Relaxed crystal structures

Mg3Ir (P63/mmc), relaxed in BEEF-vdW:
{"group": "P6_3/mmc", "cell": {"a": 4.61, "c": 8.318}, "sites": [["Mg", "2b", 0, 0, 0.25], ["Mg", "4f", "1/3", "2/3", 0.5773], ["Ir", "2c", "1/3", "2/3", 0.25]]}

Mg3Rh (P63cm), relaxed in r2SCAN:
{"group": "P6_3cm", "cell": {"a": 7.902, "c": 8.185}, "sites": [["Mg", "2a", 0, 0, 0], ["Mg", "4b", "1/3", "2/3", 0.1146], ["Mg", "6c", 0.2846, 0, 0.2392], ["Mg", "6c", 0.3742, 0, 0.8977], ["Rh", "6c", 0.3277, 0, 0.5694]]}
